Relaxed structures from a DFT study of one added water molecule (whole or as two hydroxyls) in amorphous In-Zn oxide (In:Zn = 1:1)

They can include metastable forms and reference structures, such as a clean host or a free molecule. Learned potentials proposed many of the starting structures, and made any amorphous part.

A periodic cell (H2In36O91Zn36), relaxed in r2SCAN:
165
Lattice="12.7925 0 0 0 12.7925 0 0 0 12.7925" pbc="T T T"
Zn 9.082 9.71 0.106
O 2.908 3.901 0.361
O 8.347 5.985 0.41
In 12.543 0.947 0.624
O 1.796 1.35 0.612
Zn 4.792 3.364 0.608
O 11.233 6.339 0.63
In 6.364 6.838 0.7
In 12.755 7.904 0.692
O 11.875 3.091 0.84
O 4.135 6.807 0.787
O 7.349 8.905 0.837
In 5.808 12.675 0.781
O 8.603 2.682 0.871
O 3.855 12.163 0.981
O 10.559 0.689 1.229
O 1.234 6.379 1.201
O 7.747 0.041 1.308
Zn 12.542 4.926 1.321
O 1.568 10.522 1.313
H 3.804 7.244 1.607
In 3.489 9.917 1.849
Zn 9.571 6.15 1.935
O 9.5 10.165 1.927
Zn 7.359 1.892 2.215
In 10.303 2.691 2.218
Zn 2.298 3.512 2.224
In 2.471 0.198 2.3
O 5.812 3.144 2.34
O 12.267 8.779 2.459
In 9.517 12.166 2.491
O 0.414 12.72 2.471
O 6.181 6.811 2.792
O 0.739 4.457 2.921
In 7.593 9.435 2.851
O 10.044 4.63 3.007
Zn 2.01 6.351 3.04
O 9.016 7.631 3.031
O 3.168 8.07 2.977
Zn 10.506 8.868 3.031
O 5.419 9.938 2.952
In 0.294 10.602 2.982
O 5.801 0.318 3.207
O 2.851 1.974 3.312
O 8.826 1.326 3.419
O 3.456 4.839 3.363
In 5.562 5.023 3.499
O 2.992 11.47 3.739
O 11.247 11.674 3.806
In 4.825 2.009 3.976
O 11.521 2.171 3.996
O 8.326 11.257 4.065
Zn 4.915 11.479 4.122
Zn 12.413 0.479 4.151
In 4.927 8.173 4.176
Zn 0.016 3.603 4.444
Zn 7.245 12.764 4.543
O 7.072 8.642 4.841
Zn 10.042 4.864 4.87
O 0.837 9.776 4.885
Zn 9.806 1.763 4.991
Zn 8.821 7.738 4.965
O 10.293 9.09 5.018
O 5.668 3.616 5.067
O 1.613 6.361 5.12
O 4.852 6.343 5.259
In 3.111 4.857 5.444
In 10.033 11.171 5.436
O 0.915 0.129 5.642
O 4.128 0.948 5.637
Zn 2.307 1.564 5.733
O 1.564 3.391 5.712
O 3.741 9.382 5.703
O 9.116 3.378 5.82
In 2.293 11.204 5.763
O 5.937 11.461 5.786
O 11.717 4.471 5.895
Zn 12.026 9.18 5.899
In 1.95 8.193 6.019
O 7.291 1.077 6.131
O 9.303 6.295 6.112
O 10.335 0.462 6.326
Zn 0.25 5.758 6.474
In 7.035 9.861 6.516
In 7.092 3.174 6.565
H 8.514 5.863 6.561
O 12.387 7.55 6.901
O 11.618 10.871 6.936
Zn 12.237 0.168 7.049
O 8.626 11.053 7.035
In 5.392 0.226 7.152
In 5.417 6.263 7.248
In 10.605 3.281 7.376
O 3.822 4.709 7.397
O 7.255 5.118 7.413
O 1.722 9.861 7.469
Zn 0.957 3.186 7.644
O 3.173 7.419 7.624
O 5.992 8.443 7.631
O 3.679 11.715 7.628
In 8.595 0.336 7.652
O 2.367 1.812 7.795
In 10.624 6.984 7.914
In 3.877 9.461 7.915
O 5.765 2.301 8.028
O 12.167 2.093 8.086
O 9.521 8.675 8.152
O 0.974 5.079 8.278
Zn 10.17 10.527 8.322
O 8.901 2.439 8.444
Zn 0.224 10.494 8.434
O 10.321 4.998 8.478
In 3.882 2.953 8.589
O 0.522 12.436 8.691
O 6.791 12.69 8.827
In 2.569 0.055 9.037
In 2.882 5.984 9.114
In 8.356 4.758 9.263
O 5.165 6.246 9.337
O 9.671 12.326 9.351
In 6.294 8.014 9.727
O 11.607 10.245 9.71
Zn 12.596 5.421 9.798
O 4.222 1.131 9.932
O 4.426 9.323 9.881
O 11.43 6.905 10.004
Zn 9.059 8.601 10
In 12.637 1.059 10.073
Zn 9.499 1.569 10.057
In 6.228 1.657 10.144
O 8.238 6.724 10.071
O 3.497 4.164 10.238
O 7.492 9.658 10.327
O 6.881 3.709 10.417
In 7.771 11.706 10.509
O 1.706 1.748 10.586
Zn 11.9 8.631 10.687
Zn 5.291 4.955 10.787
O 2.529 6.727 11.03
O 2.58 11.798 10.978
O 7.954 1.052 11.139
O 11.029 1.734 11.129
Zn 4.207 10.803 11.121
Zn 10.95 11.521 11.052
O 9.606 4.388 11.206
O 0.189 4.335 11.267
Zn 1.934 3.525 11.41
Zn 3.807 7.995 11.644
In 9.871 6.452 11.69
O 5.805 7.691 11.687
O 10.059 8.553 11.697
Zn 11.293 3.553 11.796
O 5.993 11.523 11.771
O 12.574 12.322 11.8
In 3.201 0.847 11.945
O 0.445 9.098 11.923
O 9.304 11.476 12.009
Zn 1.168 10.893 12.191
Zn 6.163 9.597 12.309
In 7.832 4.058 12.384
O 5.141 1.642 12.484
Zn 9.028 0.709 12.742
O 5.872 4.82 12.651
O 4.12 9.585 12.695
Zn 2.644 5.81 12.761

A periodic cell (H2In36O91Zn36), relaxed in HSE06:
165
Lattice="12.7925 0 0 0 12.7925 0 0 0 12.7925" pbc="T T T"
Zn 9.057 9.714 0.1
O 2.899 3.898 0.362
O 8.343 5.977 0.412
O 1.799 1.266 0.606
Zn 4.79 3.367 0.625
O 11.231 6.337 0.632
In 12.543 0.922 0.653
In 6.364 6.823 0.686
In 12.738 7.899 0.709
O 11.871 3.061 0.841
O 4.138 6.797 0.773
O 7.325 8.894 0.837
In 5.79 12.651 0.781
O 8.597 2.675 0.856
O 3.901 12.041 1.127
O 10.551 0.671 1.223
O 1.224 6.392 1.212
O 7.717 0.042 1.318
Zn 12.541 4.912 1.319
O 1.577 10.502 1.335
H 3.82 7.24 1.59
In 3.51 9.91 1.821
Zn 9.565 6.141 1.945
O 9.458 10.181 1.922
Zn 7.352 1.895 2.216
In 10.297 2.678 2.209
Zn 2.308 3.525 2.243
In 2.486 0.183 2.314
O 5.816 3.167 2.35
O 12.245 8.805 2.444
In 9.505 12.172 2.496
O 0.43 12.701 2.485
O 6.169 6.796 2.774
In 7.584 9.424 2.843
O 0.738 4.458 2.922
O 10.041 4.609 3.006
Zn 2.018 6.364 3.041
O 9.02 7.642 3.021
O 3.192 8.076 2.954
Zn 10.488 8.91 3.03
O 5.422 9.923 2.961
In 0.309 10.591 2.99
O 5.809 0.347 3.24
O 2.884 1.97 3.279
O 8.842 1.336 3.403
O 3.463 4.849 3.388
In 5.566 5.028 3.507
O 2.975 11.514 3.816
O 11.242 11.662 3.796
In 4.831 2.033 3.982
O 11.53 2.164 3.983
O 8.335 11.262 4.068
Zn 4.907 11.486 4.09
Zn 12.409 0.464 4.151
In 4.925 8.171 4.167
Zn 0.02 3.599 4.45
Zn 7.245 12.759 4.546
O 7.077 8.645 4.831
Zn 10.058 4.845 4.876
O 0.835 9.762 4.887
Zn 9.821 1.756 4.983
O 5.726 3.626 5.048
Zn 8.831 7.745 4.954
O 10.295 9.101 5.016
O 1.617 6.38 5.131
O 4.859 6.359 5.262
In 10.037 11.169 5.431
In 3.101 4.883 5.451
O 0.908 0.137 5.661
O 4.147 1.048 5.676
O 1.578 3.404 5.719
O 3.738 9.369 5.707
Zn 2.304 1.565 5.767
O 9.137 3.361 5.831
In 2.264 11.202 5.78
O 5.921 11.463 5.775
O 11.727 4.459 5.917
Zn 12.021 9.172 5.905
In 1.957 8.203 6.024
O 7.302 1.072 6.134
O 9.311 6.295 6.092
O 10.334 0.44 6.313
In 7.117 3.169 6.547
Zn 0.25 5.764 6.486
H 8.535 5.864 6.542
In 7.018 9.87 6.488
O 12.369 7.543 6.912
O 11.617 10.869 6.94
O 8.619 11.031 7.014
In 5.396 0.227 7.123
Zn 12.235 0.183 7.063
In 5.448 6.261 7.232
In 10.593 3.285 7.401
O 3.841 4.724 7.378
O 7.256 5.107 7.406
O 1.723 9.873 7.463
In 8.6 0.312 7.631
Zn 0.945 3.202 7.647
O 3.152 7.436 7.632
O 6 8.45 7.618
O 3.677 11.736 7.625
O 2.366 1.837 7.823
In 10.631 6.976 7.934
In 3.873 9.464 7.896
O 5.775 2.318 7.999
O 12.16 2.101 8.088
O 9.543 8.657 8.181
O 0.991 5.094 8.299
Zn 10.171 10.513 8.316
O 8.903 2.392 8.43
Zn 0.223 10.522 8.435
O 10.257 5.006 8.455
In 3.899 2.969 8.559
O 0.549 12.456 8.704
O 6.783 12.681 8.796
In 2.598 0.081 9.037
In 2.913 5.988 9.095
In 8.333 4.791 9.262
O 5.18 6.254 9.311
O 9.635 12.299 9.34
In 6.267 8.036 9.716
O 11.61 10.257 9.718
O 4.254 1.176 9.932
Zn 12.688 5.489 9.863
O 4.423 9.333 9.851
Zn 9.496 1.525 10.047
In 6.276 1.668 10.034
O 11.435 6.901 10.013
Zn 9.031 8.58 10.012
In 12.661 1.057 10.085
O 8.219 6.722 10.093
O 3.516 4.171 10.205
O 7.474 9.659 10.318
O 6.9 3.705 10.402
In 7.745 11.7 10.502
O 1.712 1.768 10.587
Zn 11.873 8.644 10.7
Zn 5.306 4.953 10.769
O 2.523 6.7 11.011
O 2.599 11.835 10.986
O 7.925 1.038 11.119
O 11.041 1.74 11.082
Zn 4.199 10.799 11.11
Zn 10.936 11.527 11.054
O 9.612 4.402 11.216
O 0.202 4.36 11.313
Zn 1.95 3.551 11.389
Zn 3.804 7.967 11.631
In 9.869 6.448 11.703
O 5.799 7.67 11.671
O 10.041 8.539 11.705
Zn 11.301 3.54 11.788
O 5.984 11.509 11.775
O 12.564 12.328 11.81
In 3.19 0.884 11.919
O 0.416 9.094 11.95
O 9.278 11.477 11.994
Zn 1.154 10.893 12.22
Zn 6.14 9.577 12.305
In 7.845 4.059 12.378
O 5.056 1.599 12.587
O 5.886 4.801 12.634
Zn 8.989 0.697 12.748
O 4.1 9.562 12.664
Zn 2.627 5.814 12.774

A periodic cell (H2In36O91Zn36), relaxed in r2SCAN:
165
Lattice="12.7925 0 0 0 12.7925 0 0 0 12.7925" pbc="T T T"
Zn 9.103 9.733 0.092
O 2.978 4.028 0.423
O 8.526 5.967 0.477
In 12.567 0.937 0.632
O 1.816 1.415 0.656
Zn 4.847 3.406 0.702
O 11.395 6.428 0.662
In 6.655 6.871 0.73
O 11.878 3.039 0.821
In 0.196 8.095 0.755
O 7.389 8.929 0.846
O 8.618 2.637 0.85
In 5.77 12.663 0.904
Zn 12.689 4.911 1.044
O 3.795 12.089 1.053
O 10.572 0.674 1.224
O 1.437 6.516 1.259
O 1.434 10.195 1.276
O 7.733 0.037 1.354
In 3.471 9.974 1.887
O 9.511 10.199 1.911
Zn 9.803 6.162 2.034
Zn 7.393 1.923 2.241
In 10.327 2.687 2.209
Zn 2.317 3.629 2.274
In 2.519 0.299 2.368
O 5.872 3.183 2.427
O 0.489 12.645 2.443
In 9.536 12.185 2.509
O 12.261 8.708 2.576
O 6.011 6.827 2.69
O 0.623 4.427 2.835
In 7.619 9.465 2.894
O 9.847 4.526 3.04
Zn 2.328 6.543 3.02
O 8.996 7.647 3.017
O 3.246 8.226 3.032
Zn 10.458 8.941 3.045
O 5.486 9.995 2.97
In 0.335 10.565 3.046
O 5.775 0.326 3.229
O 2.905 2.074 3.317
H 12.574 5.721 3.285
O 3.487 4.909 3.386
H 12.242 7.319 3.35
O 8.828 1.305 3.453
In 5.611 5.051 3.577
O 11.995 6.422 3.73
O 2.98 11.459 3.724
O 11.283 11.658 3.799
In 4.855 2.035 4.039
O 11.559 2.099 3.955
Zn 12.464 0.427 4.133
O 8.347 11.267 4.081
In 4.962 8.233 4.224
Zn 4.916 11.493 4.166
Zn 0.08 3.476 4.431
Zn 7.271 12.784 4.537
Zn 10.001 4.888 4.897
O 7.119 8.597 4.869
O 0.859 9.772 4.941
Zn 9.851 1.794 4.99
O 1.711 6.433 5.046
Zn 8.906 7.671 4.999
O 10.31 9.165 5.011
O 5.652 3.636 5.143
O 4.906 6.38 5.295
In 3.109 4.906 5.489
In 10.05 11.211 5.454
O 0.953 0.114 5.643
O 4.121 0.861 5.618
Zn 12.61 6.064 5.65
O 1.632 3.375 5.694
Zn 2.337 1.549 5.833
O 3.741 9.39 5.768
In 2.319 11.172 5.784
O 5.968 11.422 5.807
O 9.122 3.358 5.854
O 11.794 4.345 5.88
Zn 12.011 9.227 5.928
O 9.768 6.402 6.024
O 7.274 1.067 6.151
In 1.911 8.164 6.19
O 10.34 0.456 6.315
In 7.077 9.823 6.541
In 7.119 3.178 6.619
O 12.536 7.586 6.859
Zn 12.263 0.188 7.043
O 11.644 10.907 6.971
In 5.419 0.202 7.149
O 8.653 11.03 7.071
In 5.451 6.284 7.307
In 10.599 3.307 7.406
O 3.836 4.729 7.437
O 1.766 9.888 7.546
Zn 0.928 3.303 7.598
O 7.134 5.036 7.566
In 8.613 0.321 7.66
O 3.225 7.433 7.705
O 6.017 8.47 7.737
O 3.743 11.713 7.703
O 2.374 1.838 7.846
In 10.694 6.921 7.848
O 12.186 2.09 8.045
O 5.727 2.268 8.036
In 3.936 9.478 7.958
O 9.621 8.637 8.222
Zn 10.195 10.509 8.346
O 8.88 2.389 8.453
O 10.297 4.981 8.538
Zn 0.251 10.521 8.471
In 3.872 2.982 8.65
O 1.11 4.909 8.665
O 0.588 12.452 8.687
O 6.8 12.66 8.846
In 2.625 0.077 9.069
In 2.918 5.941 9.136
In 8.344 4.834 9.288
O 5.153 6.265 9.424
O 9.673 12.318 9.381
O 11.633 10.287 9.738
In 6.277 7.987 9.877
In 12.665 1.072 10.018
O 4.253 1.169 10.036
Zn 12.747 5.501 10.028
O 11.471 6.885 10.026
Zn 9.046 8.56 10.017
O 4.412 9.334 9.968
Zn 9.501 1.549 10.076
In 6.287 1.685 10.074
O 8.165 6.737 10.218
O 3.576 4.163 10.347
O 6.912 3.726 10.495
O 7.479 9.62 10.458
O 1.696 1.788 10.636
In 7.744 11.689 10.55
Zn 11.886 8.645 10.671
Zn 5.337 4.982 10.887
O 2.498 6.773 11.036
Zn 10.938 11.57 11.043
O 2.59 11.832 11.021
O 7.94 1.039 11.149
O 11.082 1.798 11.053
O 9.674 4.426 11.244
Zn 4.224 10.868 11.188
Zn 1.981 3.511 11.444
Zn 3.685 8.14 11.501
O 0.312 4.545 11.679
O 10.084 8.57 11.701
Zn 11.332 3.557 11.8
In 10.009 6.469 11.752
O 0.536 9.064 11.801
O 12.586 12.337 11.799
O 5.641 7.615 11.867
O 5.979 11.517 11.869
In 3.208 0.88 11.991
O 9.301 11.502 12.022
Zn 1.149 10.882 12.161
In 7.903 4.081 12.417
Zn 6.084 9.582 12.422
Zn 2.459 5.78 12.622
O 5.072 1.638 12.698
O 4.055 9.558 12.729
Zn 8.989 0.697 12.773
O 5.934 4.893 12.768

A periodic cell (H2In36O91Zn36), relaxed in HSE06:
165
Lattice="12.7925 0 0 0 12.7925 0 0 0 12.7925" pbc="T T T"
Zn 9.082 9.734 0.09
O 2.973 4.027 0.421
O 8.519 5.969 0.47
O 1.808 1.346 0.647
In 12.561 0.913 0.657
Zn 4.849 3.409 0.702
O 11.393 6.416 0.662
In 6.65 6.86 0.722
O 8.616 2.645 0.84
O 11.868 3.006 0.823
In 0.162 8.065 0.761
O 7.374 8.915 0.855
In 5.762 12.659 0.898
Zn 12.676 4.886 1.049
O 3.826 12.039 1.12
O 10.562 0.66 1.226
O 1.438 6.535 1.274
O 1.452 10.218 1.3
O 7.712 0.047 1.359
In 3.479 9.962 1.881
O 9.478 10.211 1.911
Zn 9.777 6.151 2.041
Zn 7.388 1.935 2.236
In 10.319 2.674 2.208
Zn 2.324 3.635 2.289
In 2.523 0.279 2.366
O 5.866 3.197 2.426
In 9.522 12.189 2.512
O 0.495 12.636 2.461
O 12.249 8.721 2.559
O 6.009 6.801 2.676
O 0.62 4.423 2.833
In 7.616 9.457 2.895
O 9.86 4.513 3.041
Zn 2.336 6.562 3.032
O 9.003 7.658 3.017
O 3.274 8.231 3.029
Zn 10.451 8.971 3.044
O 5.495 9.977 2.982
In 0.335 10.559 3.042
O 5.782 0.346 3.246
O 2.929 2.06 3.281
H 12.594 5.726 3.277
H 12.244 7.32 3.336
O 8.835 1.315 3.44
O 3.485 4.915 3.412
In 5.604 5.05 3.583
O 12.018 6.425 3.717
O 2.984 11.481 3.766
O 11.274 11.648 3.79
In 4.855 2.047 4.036
O 11.56 2.094 3.951
Zn 12.457 0.414 4.139
O 8.35 11.273 4.081
Zn 4.923 11.498 4.142
In 4.966 8.232 4.23
Zn 0.072 3.477 4.437
Zn 7.271 12.789 4.536
Zn 10.008 4.873 4.907
O 7.124 8.603 4.871
O 0.858 9.767 4.93
Zn 9.854 1.788 4.988
Zn 8.925 7.686 4.997
O 10.317 9.181 5.009
O 5.702 3.633 5.118
O 1.713 6.45 5.062
O 4.913 6.389 5.3
In 10.048 11.213 5.449
In 3.09 4.922 5.497
O 4.14 0.931 5.645
Zn 12.594 6.081 5.641
O 0.953 0.111 5.657
O 1.639 3.379 5.697
O 3.729 9.377 5.777
In 2.302 11.156 5.778
O 5.956 11.426 5.803
Zn 2.335 1.544 5.861
O 9.136 3.349 5.867
O 11.803 4.347 5.899
Zn 12.014 9.236 5.93
O 9.796 6.412 6.012
O 7.284 1.063 6.156
In 1.905 8.166 6.211
O 10.336 0.44 6.307
In 7.057 9.835 6.526
In 7.131 3.172 6.605
O 12.529 7.591 6.863
O 11.642 10.913 6.973
In 5.422 0.204 7.134
Zn 12.265 0.199 7.054
O 8.646 11.012 7.052
In 5.463 6.28 7.297
In 10.592 3.308 7.424
O 3.843 4.738 7.421
O 1.764 9.901 7.536
In 8.613 0.3 7.647
Zn 0.924 3.318 7.602
O 7.129 5.025 7.555
O 3.2 7.447 7.725
O 6.012 8.48 7.726
O 3.749 11.724 7.709
In 10.695 6.917 7.848
O 2.378 1.855 7.869
O 12.182 2.102 8.048
O 5.734 2.279 8.018
In 3.928 9.481 7.95
O 9.648 8.624 8.245
Zn 10.198 10.5 8.339
O 8.891 2.35 8.436
O 10.255 4.989 8.521
Zn 0.25 10.551 8.47
In 3.888 2.991 8.63
O 1.128 4.914 8.69
O 0.61 12.474 8.703
O 6.797 12.657 8.829
In 2.65 0.091 9.069
In 2.933 5.942 9.131
In 8.324 4.863 9.279
O 5.162 6.276 9.402
O 9.645 12.291 9.371
O 11.64 10.292 9.743
In 6.263 8.002 9.866
In 12.69 1.081 10.03
O 4.276 1.193 10.032
In 6.315 1.689 10.016
O 11.473 6.879 10.034
Zn 9.03 8.539 10.024
O 4.408 9.34 9.954
Zn 9.499 1.51 10.061
Zn 12.785 5.531 10.062
O 8.137 6.737 10.213
O 3.597 4.166 10.32
O 7.47 9.622 10.434
O 6.937 3.722 10.478
In 7.727 11.684 10.544
O 1.708 1.8 10.64
Zn 11.868 8.651 10.677
Zn 5.356 4.981 10.865
O 11.089 1.798 11.011
O 2.51 6.753 11.035
Zn 10.929 11.571 11.043
O 2.603 11.854 11.025
O 7.924 1.027 11.132
Zn 4.22 10.862 11.196
O 9.684 4.443 11.254
Zn 1.995 3.533 11.421
Zn 3.695 8.133 11.476
O 0.314 4.541 11.697
O 10.069 8.554 11.71
Zn 11.328 3.535 11.802
In 10.016 6.465 11.761
O 0.498 9.067 11.842
O 12.575 12.344 11.81
O 5.647 7.605 11.857
O 5.98 11.502 11.877
In 3.201 0.898 11.976
O 9.282 11.498 12.009
Zn 1.139 10.886 12.188
In 7.916 4.087 12.405
Zn 6.071 9.568 12.431
Zn 2.445 5.788 12.643
O 5.022 1.615 12.745
O 5.952 4.88 12.747
O 4.048 9.542 12.724
Zn 8.964 0.688 12.775
